Relaxed structures: In0.125Ga0.875As0.625Sb0.375/Al0.4375Ga0.5625As0.4375Sb0.5625 on InP(001)

Each layer is strained to the substrate's lattice, and an alloy is one quasirandom cell.

A superlattice of the two layers (Al9As27Ga37In2Sb21), relaxed in r2SCAN:
96
Lattice="8.3226 0 0 0 8.3226 0 0 0 35.4901" pbc="T T T"
Ga 0 0.09 0.744
Ga 0.003 4.056 0.736
Ga 4.158 0.004 0.849
Ga 4.156 4.154 0.832
As 6.272 0.026 2.135
As 2.048 0.023 2.169
As 2.048 4.127 2.206
As 6.272 4.125 2.165
Ga 1.976 6.268 3.536
Ga 6.332 6.265 3.472
Ga 2.073 2.041 3.621
Ga 6.248 2.044 3.564
As 4.197 1.99 4.964
As 8.288 1.993 4.967
Sb 4.188 6.312 4.986
As 8.281 6.333 4.959
Ga 8.235 0.007 6.441
In 8.244 4.164 6.448
Ga 4.266 0.106 6.543
In 4.259 4.042 6.572
Sb 2.056 0.043 8.005
As 6.283 0.038 7.997
Sb 2.048 4.128 8.192
As 6.294 4.134 8.185
Ga 6.25 6.283 9.433
Ga 6.343 2.05 9.539
Ga 2.086 6.295 9.598
Ga 1.958 2.034 9.715
Sb 4.19 2.06 11.1
As 8.272 2.059 11.113
Sb 4.206 6.262 11.099
Sb 8.287 6.264 11.093
Ga 8.295 0.097 12.594
Ga 8.298 4.064 12.575
Ga 4.181 0.004 12.693
Ga 4.179 4.156 12.672
As 2.048 0.026 13.984
As 6.269 0.026 14.026
As 2.047 4.132 13.998
As 6.271 4.131 14.038
Ga 1.978 6.259 15.338
Ga 2.075 2.058 15.421
Ga 6.245 2.058 15.441
Ga 6.341 6.259 15.358
As 4.16 2.044 16.812
As 8.321 2.052 16.81
As 0.001 6.276 16.815
Sb 4.158 6.258 16.827
Al 8.313 4.158 18.101
Ga 4.169 4.037 18.227
Ga 8.321 0.017 18.268
Ga 4.163 0.103 18.355
As 2.054 0.049 19.707
As 6.269 0.038 19.722
Sb 2.047 4.13 19.718
Sb 6.273 4.134 19.766
Al 2.076 6.361 21.125
Ga 1.99 1.991 21.241
Ga 6.237 6.368 21.184
Ga 6.339 1.963 21.278
As 0.024 2.009 22.731
Sb 0.015 6.283 22.748
Sb 4.145 2.028 22.764
Sb 4.137 6.301 22.76
Al 0.007 4.023 24.151
Al 0.099 0.11 24.295
Ga 4.163 4.163 24.284
Ga 4.057 0.005 24.416
As 2.035 0.044 25.837
Sb 6.266 0.026 25.822
Sb 2.046 4.134 25.827
Sb 6.282 4.122 25.829
Al 1.969 6.366 27.279
Al 2.079 1.972 27.386
Al 6.366 6.258 27.383
Ga 6.232 2.049 27.454
As 0.012 2.031 28.794
As 4.143 2.018 28.811
As 0.034 6.307 28.814
Sb 4.142 6.281 28.814
Al 0.022 4.158 30.073
Ga 4.14 4.04 30.205
Ga 8.318 0.026 30.295
Ga 4.168 0.098 30.382
As 2.053 0.054 31.735
Sb 2.042 4.126 31.733
Sb 6.277 4.136 31.698
As 6.271 0.044 31.75
Al 2.08 6.357 33.141
Ga 6.24 6.334 33.161
Ga 1.972 1.996 33.271
Ga 6.35 2.007 33.266
Sb 4.158 2.058 34.748
Sb 0.002 6.255 34.74
As 0.002 2.05 34.752
Sb 4.156 6.264 34.751
